Relaxed crystal structures

BaMgAsF (P4/nmm), relaxed in HSE06:
{"group": "P4/nmm", "origin": 2, "cell": {"a": 4.396, "c": 9.627}, "sites": [["F", "2a", 0.75, 0.25, 0], ["Mg", "2b", 0.75, 0.25, 0.5], ["Ba", "2c", 0.25, 0.25, 0.1542], ["As", "2c", 0.25, 0.25, 0.6599]]}

BaMgSbF (P4/nmm), relaxed in HSE06:
{"group": "P4/nmm", "origin": 2, "cell": {"a": 4.601, "c": 9.864}, "sites": [["F", "2a", 0.75, 0.25, 0], ["Mg", "2b", 0.75, 0.25, 0.5], ["Ba", "2c", 0.25, 0.25, 0.1399], ["Sb", "2c", 0.25, 0.25, 0.6747]]}

BaMgBiF (P4/nmm), relaxed in HSE06:
{"group": "P4/nmm", "origin": 2, "cell": {"a": 4.668, "c": 9.922}, "sites": [["F", "2a", 0.75, 0.25, 0], ["Mg", "2b", 0.75, 0.25, 0.5], ["Ba", "2c", 0.25, 0.25, 0.1356], ["Bi", "2c", 0.25, 0.25, 0.681]]}

SrMgBiF (P4/nmm), relaxed in HSE06:
{"group": "P4/nmm", "origin": 2, "cell": {"a": 4.525, "c": 9.575}, "sites": [["F", "2a", 0.75, 0.25, 0], ["Mg", "2b", 0.75, 0.25, 0.5], ["Sr", "2c", 0.25, 0.25, 0.1249], ["Bi", "2c", 0.25, 0.25, 0.6927]]}

Mg4CdTe5 (I-4m2), relaxed in HSE06:
{"group": "I-4m2", "cell": {"a": 4.589, "c": 32.391}, "sites": [["Cd", "2a", 0, 0, 0], ["Mg", "4e", 0, 0, 0.2003], ["Mg", "4e", 0, 0, 0.3991], ["Te", "4f", 0, 0.5, 0.0516], ["Te", "4f", 0, 0.5, 0.6506], ["Te", "2c", 0, 0.5, 0.25]]}
